Relaxed structures: amorphous Si0.6La0.4O1.31N0.33 on 4H-SiC

The learned potential PET-MAD made the insulator by melting and quenching. DFT then relaxed each cell, the stacks only partly.

A periodic stack with two interfaces, and hydrogen caps where the channel is cut (C120H24La15N15O58Si143), relaxed in r2SCAN:
375
Lattice="9.2284 5.328 0 -9.2284 5.328 0 0 0 45.7819" pbc="T T T"
Si -1.5 2.653 -0.003
Si -3.077 5.358 0.037
Si 1.556 7.916 0.005
Si 1.567 2.651 0.078
Si -6.189 5.282 0.145
Si 0.017 5.296 0.118
Si -0.005 10.627 0.139
C -3.037 1.765 0.548
C 4.637 4.425 0.535
C 0.016 1.766 0.65
C -4.602 4.446 0.624
C -1.541 4.422 0.641
C 1.584 4.44 0.629
C -3.072 7.117 0.609
C -0.005 7.07 0.623
C 3.148 7.12 0.561
C -1.53 9.743 0.647
C -6.165 7.073 0.651
C 1.516 9.712 0.719
Si 0 1.774 2.538
Si -4.612 4.436 2.513
Si -1.544 4.435 2.528
Si 1.557 4.443 2.521
Si 4.62 4.438 2.457
Si -6.152 7.103 2.529
Si -3.077 7.112 2.494
Si -0.004 7.099 2.516
Si 3.099 7.108 2.472
Si 6.155 7.101 2.475
Si -1.544 9.758 2.522
Si 1.533 9.752 2.562
C -1.538 0.888 3.142
C 1.538 0.888 3.142
C -6.152 3.552 3.142
C -3.076 3.552 3.142
C 0 3.552 3.142
C 3.076 3.552 3.142
C 6.152 3.552 3.142
C -4.614 6.216 3.142
C -1.538 6.216 3.142
C 1.538 6.216 3.142
C 4.614 6.216 3.142
C 0 8.88 3.142
Si -1.538 0.888 5.036
Si 1.538 0.888 5.036
Si -6.152 3.552 5.036
Si -3.076 3.552 5.036
Si 0 3.552 5.036
Si 3.076 3.552 5.036
Si 6.152 3.552 5.036
Si -4.614 6.216 5.036
Si -1.538 6.216 5.036
Si 1.538 6.216 5.036
Si 4.614 6.216 5.036
Si 0 8.88 5.036
C -3.076 1.776 5.666
C 0 1.776 5.666
C 3.076 1.776 5.666
C -7.69 4.44 5.666
C -4.614 4.44 5.666
C -1.538 4.44 5.666
C 1.538 4.44 5.666
C 4.614 4.44 5.666
C 7.69 4.44 5.666
C -3.076 7.104 5.666
C 0 7.104 5.666
C 3.076 7.104 5.666
Si -3.076 1.776 7.554
Si 0 1.776 7.554
Si 3.076 1.776 7.554
Si -7.69 4.44 7.554
Si -4.614 4.44 7.554
Si -1.538 4.44 7.554
Si 1.538 4.44 7.554
Si 4.614 4.44 7.554
Si 7.69 4.44 7.554
Si -3.076 7.104 7.554
Si 0 7.104 7.554
Si 3.076 7.104 7.554
C 0 0 8.178
C -4.614 2.664 8.178
C -1.538 2.664 8.178
C 1.538 2.664 8.178
C 4.614 2.664 8.178
C -6.152 5.328 8.178
C -3.076 5.328 8.178
C 0 5.328 8.178
C 3.076 5.328 8.178
C 6.152 5.328 8.178
C -1.538 7.992 8.178
C 1.538 7.992 8.178
Si 0 0 10.071
Si -4.614 2.664 10.071
Si -1.538 2.664 10.071
Si 1.538 2.664 10.071
Si 4.614 2.664 10.071
Si -6.152 5.328 10.071
Si -3.076 5.328 10.071
Si 0 5.328 10.071
Si 3.076 5.328 10.071
Si 6.152 5.328 10.071
Si -1.538 7.992 10.071
Si 1.538 7.992 10.071
C -3.076 1.776 10.702
C 0 1.776 10.702
C 3.076 1.776 10.702
C -7.69 4.44 10.702
C -4.614 4.44 10.702
C -1.538 4.44 10.702
C 1.538 4.44 10.702
C 4.614 4.44 10.702
C 7.69 4.44 10.702
C -3.076 7.104 10.702
C 0 7.104 10.702
C 3.076 7.104 10.702
H -3.076 1.776 11.772
H 0 1.776 11.772
H 3.076 1.776 11.772
H -7.69 4.44 11.772
H -4.614 4.44 11.772
H -1.538 4.44 11.772
H 1.538 4.44 11.772
H 4.614 4.44 11.772
H 7.69 4.44 11.772
H -3.076 7.104 11.772
H 0 7.104 11.772
H 3.076 7.104 11.772
H -3.076 1.776 15.632
H 0 1.776 15.632
H 3.076 1.776 15.632
H -7.69 4.44 15.632
H -4.614 4.44 15.632
H -1.538 4.44 15.632
H 1.538 4.44 15.632
H 4.614 4.44 15.632
H 7.69 4.44 15.632
H -3.076 7.104 15.632
H 0 7.104 15.632
H 3.076 7.104 15.632
C -3.076 1.776 16.702
C 0 1.776 16.702
C 3.076 1.776 16.702
C -7.69 4.44 16.702
C -4.614 4.44 16.702
C -1.538 4.44 16.702
C 1.538 4.44 16.702
C 4.614 4.44 16.702
C 7.69 4.44 16.702
C -3.076 7.104 16.702
C 0 7.104 16.702
C 3.076 7.104 16.702
Si 0 0 17.333
Si -4.614 2.664 17.333
Si -1.538 2.664 17.333
Si 1.538 2.664 17.333
Si 4.614 2.664 17.333
Si -6.152 5.328 17.333
Si -3.076 5.328 17.333
Si 0 5.328 17.333
Si 3.076 5.328 17.333
Si 6.152 5.328 17.333
Si -1.538 7.992 17.333
Si 1.538 7.992 17.333
C 0 0 19.227
C -4.614 2.664 19.227
C -1.538 2.664 19.227
C 1.538 2.664 19.227
C 4.614 2.664 19.227
C -6.152 5.328 19.227
C -3.076 5.328 19.227
C 0 5.328 19.227
C 3.076 5.328 19.227
C 6.152 5.328 19.227
C -1.538 7.992 19.227
C 1.538 7.992 19.227
Si -3.076 1.776 19.85
Si 0 1.776 19.85
Si 3.076 1.776 19.85
Si -7.69 4.44 19.85
Si -4.614 4.44 19.85
Si -1.538 4.44 19.85
Si 1.538 4.44 19.85
Si 4.614 4.44 19.85
Si 7.69 4.44 19.85
Si -3.076 7.104 19.85
Si 0 7.104 19.85
Si 3.076 7.104 19.85
C -3.076 1.776 21.738
C 0 1.776 21.738
C 3.076 1.776 21.738
C -7.69 4.44 21.738
C -4.614 4.44 21.738
C -1.538 4.44 21.738
C 1.538 4.44 21.738
C 4.614 4.44 21.738
C 7.69 4.44 21.738
C -3.076 7.104 21.738
C 0 7.104 21.738
C 3.076 7.104 21.738
Si -1.538 0.888 22.369
Si 1.538 0.888 22.369
Si -6.152 3.552 22.369
Si -3.076 3.552 22.369
Si 0 3.552 22.369
Si 3.076 3.552 22.369
Si 6.152 3.552 22.369
Si -4.614 6.216 22.369
Si -1.538 6.216 22.369
Si 1.538 6.216 22.369
Si 4.614 6.216 22.369
Si 0 8.88 22.369
C -1.538 0.888 24.262
C 1.538 0.888 24.262
C -6.152 3.552 24.262
C -3.076 3.552 24.262
C 0 3.552 24.262
C 3.076 3.552 24.262
C 6.152 3.552 24.262
C -4.614 6.216 24.262
C -1.538 6.216 24.262
C 1.538 6.216 24.262
C 4.614 6.216 24.262
C 0 8.88 24.262
Si -3.064 1.787 24.91
Si -0.009 1.787 24.879
Si 3.067 1.777 24.865
Si -4.614 4.436 24.862
Si -1.536 4.449 24.913
Si 1.539 4.436 24.921
Si 4.616 4.435 24.902
Si 7.691 4.441 24.872
Si -3.078 7.102 24.87
Si -0.013 7.107 24.903
Si 3.069 7.098 24.919
Si 1.534 9.766 24.882
C 3.038 1.767 26.734
C -4.624 4.433 26.71
C 7.686 4.462 26.745
C -3.1 7.101 26.739
C -3.05 1.822 26.819
C -0.027 1.815 26.753
C 1.537 4.428 26.843
C 4.631 4.424 26.811
C -1.533 4.504 26.846
C -0.052 7.142 26.808
C 3.045 7.093 26.823
C 1.508 9.778 26.785
Si -0.03 0.044 27.342
Si -6.162 5.3 27.314
Si -4.648 7.939 27.346
Si 1.52 2.625 27.406
Si -4.63 2.68 27.413
Si -3.123 5.338 27.366
Si 6.171 5.368 27.362
Si -1.63 8.042 27.406
Si 1.494 8.011 27.404
Si -1.507 2.762 27.494
Si 3.098 5.296 27.502
Si 0.037 5.393 27.471
O -6.03 5.278 28.948
O -0.108 0.267 28.974
O -4.591 2.7 29.004
O -3.34 5.392 29.01
O 6.302 5.389 29.01
O -4.765 7.563 28.976
O 1.285 8.04 29.039
O -1.987 8.238 29.018
O 1.443 2.34 29.1
O 3.202 5.142 29.103
N -1.111 2.972 29.248
N 0.184 5.544 29.218
Si -4.725 5.996 29.626
Si -0.009 1.695 29.753
Si 6.632 4.078 29.995
Si 0.948 6.848 30.111
Si -0.62 4.395 30.199
La 4.605 6.649 30.708
O 5.271 4.026 30.83
La 3.149 3.275 30.867
O -1.435 9.766 31.031
O 2.241 6.77 31.067
O -1.558 5.265 31.203
O -5.054 6.158 31.163
O -0.167 7.425 31.22
O 0.531 3.837 31.318
N -0.178 1.4 31.42
O -4.064 3.299 31.981
Si 7.918 5.57 32.182
Si -1.128 6.503 32.221
La 1.628 9.164 32.303
Si -0.053 2.779 32.502
N 6.497 6.328 32.68
O -2.489 7.011 32.85
Si -2.981 2.642 33.031
O 3.457 2.764 33.046
O -1.501 3.37 32.955
O -0.379 10.146 33.308
La -4.168 5.591 33.415
O -0.139 6.192 33.494
N 0.78 2.362 33.854
N 2.152 7.979 33.963
Si 2.419 2.207 34.122
O -3.624 3.119 34.448
O -6.416 5.943 34.392
Si 1.148 6.702 34.411
N 2.144 5.41 34.733
La 4.072 6.81 35.34
La -0.31 0.617 35.377
O 2.691 2.861 35.638
O 0.295 7.282 35.831
O -3.678 5.887 35.889
Si 2.176 4.405 36.053
O 6.778 6.26 36.254
O 1.137 9.807 36.463
La -1.625 5.786 36.557
La -6.037 6.058 36.88
N 0.736 4.438 37.012
O 3.396 4.965 36.995
Si 1.021 8.294 36.983
O 0.696 1.68 37.397
O -4.118 2.614 37.374
Si -2.672 1.861 37.523
N 2.497 7.655 37.473
O -1.577 3.118 37.562
Si 0.095 3.104 37.792
O -0.095 8.228 38.213
Si 3.798 8.216 38.392
O -5.385 4.493 38.621
O -5.174 7.348 38.645
La 2.209 5.562 38.914
O -1.749 6.408 38.947
O 6.492 6.35 38.914
O 0.168 3.482 39.416
Si -0.656 7.493 39.564
N 4.04 7.288 39.796
Si 4.031 3 39.906
N 4.341 4.626 39.924
La -3.718 5.406 40.027
Si 5.24 6.063 39.973
O 0.516 6.663 40.363
O 2.419 3.002 40.582
Si 0.782 2.906 40.777
O -1.301 8.425 40.755
O -4.411 7.512 41.091
O 0.357 1.477 41.296
O 5.976 6.077 41.428
N -4.875 4.664 41.943
O 0.42 3.932 42.021
O -2.313 4.603 41.972
La 8.081 5.23 42.041
O 1.404 9.775 42.131
La 3.3 7.874 42.249
La -0.931 6.532 42.506
La -6.201 6.551 42.463
La 4.699 4.319 42.811
Si -3.593 4.313 43.032
Si 0.13 3.558 43.576
Si 1.361 9.591 43.716
N -4.251 2.964 43.913
O 3.142 5.482 44.041
N -4.871 7.77 44.002
O -1.191 2.759 44.098
O 6.404 5.249 44.078
O -1.509 7.993 44.09
N 1.473 7.988 44.08
O 1.408 2.731 44.166
O 0.042 5.075 44.217
O -3.033 5.388 44.176
O 0.1 10.533 44.237
O -6.533 5.122 44.301
Si -4.514 2.717 45.601
Si 6.212 5.303 45.703
Si 3.123 5.363 45.678
Si -4.646 7.931 45.658
Si -1.54 7.985 45.726

A periodic stack with two interfaces, and hydrogen caps where the channel is cut (C120H24La15N15O58Si143), relaxed in r2SCAN:
375
Lattice="9.2284 5.328 0 -9.2284 5.328 0 0 0 45.2438" pbc="T T T"
Si 0.026 0.029 -0.002
Si -3.034 5.317 0.038
Si -6.104 5.364 0.121
Si -4.618 7.972 0.062
Si 1.507 7.992 0.089
Si -1.537 7.988 0.152
C 6.134 7.104 0.489
C -0.006 1.784 0.622
C -1.501 4.418 0.575
C 4.623 4.438 0.613
C -7.669 4.457 0.609
C 1.548 4.465 0.571
C 3.06 7.119 0.624
C -1.504 9.781 0.624
C 3.068 1.802 0.67
C -4.593 4.449 0.688
C -3.066 7.108 0.697
C -0.012 7.091 0.666
Si -3.078 1.776 2.453
Si -0.005 1.781 2.498
Si 3.074 1.787 2.537
Si -7.687 4.445 2.524
Si -4.607 4.436 2.538
Si -1.525 4.429 2.479
Si 1.536 4.444 2.481
Si 4.614 4.44 2.504
Si 7.695 4.449 2.521
Si -0.003 7.091 2.541
Si 3.075 7.104 2.513
Si -3.075 7.102 2.551
C -1.538 0.888 3.142
C 1.538 0.888 3.142
C -6.152 3.552 3.142
C -3.076 3.552 3.142
C 0 3.552 3.142
C 3.076 3.552 3.142
C 6.152 3.552 3.142
C -4.614 6.216 3.142
C -1.538 6.216 3.142
C 1.538 6.216 3.142
C 4.614 6.216 3.142
C 0 8.88 3.142
Si -1.538 0.888 5.036
Si 1.538 0.888 5.036
Si -6.152 3.552 5.036
Si -3.076 3.552 5.036
Si 0 3.552 5.036
Si 3.076 3.552 5.036
Si 6.152 3.552 5.036
Si -4.614 6.216 5.036
Si -1.538 6.216 5.036
Si 1.538 6.216 5.036
Si 4.614 6.216 5.036
Si 0 8.88 5.036
C -3.076 1.776 5.666
C 0 1.776 5.666
C 3.076 1.776 5.666
C -7.69 4.44 5.666
C -4.614 4.44 5.666
C -1.538 4.44 5.666
C 1.538 4.44 5.666
C 4.614 4.44 5.666
C 7.69 4.44 5.666
C -3.076 7.104 5.666
C 0 7.104 5.666
C 3.076 7.104 5.666
Si -3.076 1.776 7.554
Si 0 1.776 7.554
Si 3.076 1.776 7.554
Si -7.69 4.44 7.554
Si -4.614 4.44 7.554
Si -1.538 4.44 7.554
Si 1.538 4.44 7.554
Si 4.614 4.44 7.554
Si 7.69 4.44 7.554
Si -3.076 7.104 7.554
Si 0 7.104 7.554
Si 3.076 7.104 7.554
C 0 0 8.178
C -4.614 2.664 8.178
C -1.538 2.664 8.178
C 1.538 2.664 8.178
C 4.614 2.664 8.178
C -6.152 5.328 8.178
C -3.076 5.328 8.178
C 0 5.328 8.178
C 3.076 5.328 8.178
C 6.152 5.328 8.178
C -1.538 7.992 8.178
C 1.538 7.992 8.178
Si 0 0 10.071
Si -4.614 2.664 10.071
Si -1.538 2.664 10.071
Si 1.538 2.664 10.071
Si 4.614 2.664 10.071
Si -6.152 5.328 10.071
Si -3.076 5.328 10.071
Si 0 5.328 10.071
Si 3.076 5.328 10.071
Si 6.152 5.328 10.071
Si -1.538 7.992 10.071
Si 1.538 7.992 10.071
C -3.076 1.776 10.702
C 0 1.776 10.702
C 3.076 1.776 10.702
C -7.69 4.44 10.702
C -4.614 4.44 10.702
C -1.538 4.44 10.702
C 1.538 4.44 10.702
C 4.614 4.44 10.702
C 7.69 4.44 10.702
C -3.076 7.104 10.702
C 0 7.104 10.702
C 3.076 7.104 10.702
H -3.076 1.776 11.772
H 0 1.776 11.772
H 3.076 1.776 11.772
H -7.69 4.44 11.772
H -4.614 4.44 11.772
H -1.538 4.44 11.772
H 1.538 4.44 11.772
H 4.614 4.44 11.772
H 7.69 4.44 11.772
H -3.076 7.104 11.772
H 0 7.104 11.772
H 3.076 7.104 11.772
H -3.076 1.776 15.632
H 0 1.776 15.632
H 3.076 1.776 15.632
H -7.69 4.44 15.632
H -4.614 4.44 15.632
H -1.538 4.44 15.632
H 1.538 4.44 15.632
H 4.614 4.44 15.632
H 7.69 4.44 15.632
H -3.076 7.104 15.632
H 0 7.104 15.632
H 3.076 7.104 15.632
C -3.076 1.776 16.702
C 0 1.776 16.702
C 3.076 1.776 16.702
C -7.69 4.44 16.702
C -4.614 4.44 16.702
C -1.538 4.44 16.702
C 1.538 4.44 16.702
C 4.614 4.44 16.702
C 7.69 4.44 16.702
C -3.076 7.104 16.702
C 0 7.104 16.702
C 3.076 7.104 16.702
Si 0 0 17.333
Si -4.614 2.664 17.333
Si -1.538 2.664 17.333
Si 1.538 2.664 17.333
Si 4.614 2.664 17.333
Si -6.152 5.328 17.333
Si -3.076 5.328 17.333
Si 0 5.328 17.333
Si 3.076 5.328 17.333
Si 6.152 5.328 17.333
Si -1.538 7.992 17.333
Si 1.538 7.992 17.333
C 0 0 19.227
C -4.614 2.664 19.227
C -1.538 2.664 19.227
C 1.538 2.664 19.227
C 4.614 2.664 19.227
C -6.152 5.328 19.227
C -3.076 5.328 19.227
C 0 5.328 19.227
C 3.076 5.328 19.227
C 6.152 5.328 19.227
C -1.538 7.992 19.227
C 1.538 7.992 19.227
Si -3.076 1.776 19.85
Si 0 1.776 19.85
Si 3.076 1.776 19.85
Si -7.69 4.44 19.85
Si -4.614 4.44 19.85
Si -1.538 4.44 19.85
Si 1.538 4.44 19.85
Si 4.614 4.44 19.85
Si 7.69 4.44 19.85
Si -3.076 7.104 19.85
Si 0 7.104 19.85
Si 3.076 7.104 19.85
C -3.076 1.776 21.738
C 0 1.776 21.738
C 3.076 1.776 21.738
C -7.69 4.44 21.738
C -4.614 4.44 21.738
C -1.538 4.44 21.738
C 1.538 4.44 21.738
C 4.614 4.44 21.738
C 7.69 4.44 21.738
C -3.076 7.104 21.738
C 0 7.104 21.738
C 3.076 7.104 21.738
Si -1.538 0.888 22.369
Si 1.538 0.888 22.369
Si -6.152 3.552 22.369
Si -3.076 3.552 22.369
Si 0 3.552 22.369
Si 3.076 3.552 22.369
Si 6.152 3.552 22.369
Si -4.614 6.216 22.369
Si -1.538 6.216 22.369
Si 1.538 6.216 22.369
Si 4.614 6.216 22.369
Si 0 8.88 22.369
C -1.538 0.888 24.262
C 1.538 0.888 24.262
C -6.152 3.552 24.262
C -3.076 3.552 24.262
C 0 3.552 24.262
C 3.076 3.552 24.262
C 6.152 3.552 24.262
C -4.614 6.216 24.262
C -1.538 6.216 24.262
C 1.538 6.216 24.262
C 4.614 6.216 24.262
C 0 8.88 24.262
Si -0.001 1.775 24.882
Si -7.683 4.436 24.869
Si -4.606 4.44 24.882
Si -1.552 4.441 24.906
Si 1.535 4.435 24.869
Si 4.61 4.439 24.92
Si -6.152 7.091 24.906
Si -3.08 7.103 24.95
Si -0.008 7.107 24.867
Si 3.075 7.108 24.865
Si 6.156 7.1 24.896
Si -1.542 9.763 24.881
C -4.6 4.423 26.733
C 1.517 4.428 26.744
C -0.023 7.106 26.733
C 3.068 7.113 26.736
C 1.545 9.76 26.748
C -0.005 1.768 26.771
C -1.57 4.444 26.808
C -6.17 7.059 26.814
C 6.159 7.084 26.775
C -1.543 9.755 26.752
C 4.587 4.437 26.857
C -3.099 7.109 26.952
Si -0.034 5.322 27.313
Si 3.03 5.358 27.348
Si 1.529 7.994 27.338
Si 4.627 7.972 27.342
Si 0.001 10.644 27.299
Si -1.544 2.66 27.423
Si 1.519 2.654 27.377
Si -6.126 5.245 27.415
Si -1.525 8.011 27.439
Si 4.531 2.656 27.506
Si 6.174 5.323 27.459
Si -3.121 5.282 27.563
O -4.626 2.71 28.971
O -1.427 2.671 29.021
O 1.542 2.706 29.021
O -5.986 4.943 29.036
O 0.073 5.48 28.973
O 2.759 5.568 28.987
O 0.069 10.457 28.95
O 6.299 5.26 29.054
N 1.362 7.92 29.103
O -1.279 8.138 29.146
O 4.21 2.688 29.159
N -3.298 5.127 29.279
Si 1.407 6.261 29.571
Si -4.655 4.171 29.748
Si 0.098 8.972 29.687
Si 2.786 2.634 30.1
La -0.884 1.616 30.809
La 5.14 4.589 30.927
O -6.752 6.634 30.933
La -1.82 5.996 31.005
O 2.944 3.874 31.079
O 1.068 6.059 31.134
O 0.177 9.393 31.217
N -4.917 3.794 31.413
O 6.066 6.886 31.415
O 3.566 6.367 31.88
O -0.544 3.607 32.036
Si 4.763 7.607 32.049
O -3.21 7.87 32.035
La -7.007 4.944 32.223
Si 2.066 5.939 32.417
O 0.807 1.775 33.245
O -1.292 5.927 33.178
O 1.706 7.324 33.216
Si 0.418 3.388 33.32
O 1.627 4.654 33.371
N 5.444 4.721 33.508
Si -3.539 8.391 33.564
O 5.002 7.547 33.689
O -4.812 7.481 34.134
O 0.736 9.585 34.137
Si 5.556 6.106 34.408
Si 1.15 8.081 34.525
Si -1.416 6.644 34.569
O -2.267 8.025 34.555
O -2.203 1.321 34.935
O -0.138 3.516 34.891
O 0.047 7.111 35.218
La 0.094 0.784 35.373
O -5.451 5.261 35.41
O 2.418 8.181 35.509
Si -5.374 6.955 35.578
O -2.081 5.743 35.735
O 4.518 6.051 35.732
O 2.347 2.186 35.871
La -2.502 3.542 35.87
Si -6.189 4.12 36.344
La 1.835 4.588 36.26
O -4.38 7.372 36.76
O 7.738 4.566 36.858
O -4.945 3.207 37.008
O -7.46 4.817 37.045
Si 4.38 6.849 37.171
La -2.292 7.403 37.528
O 3.037 6.239 37.798
O 0.125 5.758 37.857
N 5.929 6.695 37.895
O 1.182 3.412 38.146
N -1.518 3.55 38.139
Si 6.948 5.263 38.057
Si -0.096 4.339 38.672
O -1.15 0.9 38.923
La 1.774 1.056 38.892
O -5.476 5.332 38.912
Si -2.209 2.268 38.956
N 6.381 4.093 39.112
O -2.869 6.096 39.411
La 1.396 7.338 39.383
O -4.968 7.685 39.791
Si -4.421 6.079 39.864
O 1.142 9.712 39.919
Si 5.196 3.631 40.215
O 0.124 4.635 40.272
O -2.72 2.494 40.465
O 4.184 4.698 40.861
O 3.038 7.414 40.937
La -0.872 9.97 41.011
O 0.365 1.461 41.322
N -0.01 7.742 41.325
N -4.662 5.542 41.44
O -2.976 8.46 41.439
La -1.953 4.536 41.74
La -6.692 4.007 41.971
La 1.972 4.331 42.012
La 5.017 6.632 42.051
Si 0.109 1.775 42.908
Si -0.038 7.206 42.879
Si -4.491 6.093 43.007
Si -3.107 8.678 43.039
N -1.377 2.543 43.337
N -0.005 5.589 43.382
N 1.454 2.628 43.509
N 6.223 4.955 43.46
O 0.11 0.168 43.553
O -4.908 2.845 43.582
N -3.11 5.363 43.606
O 3.189 5.431 43.576
N -4.455 7.779 43.55
O -1.556 7.974 43.637
O -5.91 5.511 43.72
O 1.199 8.041 43.686
Si -1.526 2.655 45.073
Si 0.003 5.34 45.126
Si -4.667 2.719 45.202
Si 1.537 2.68 45.211
Si 6.171 5.286 45.162
Si 3.1 5.351 45.207
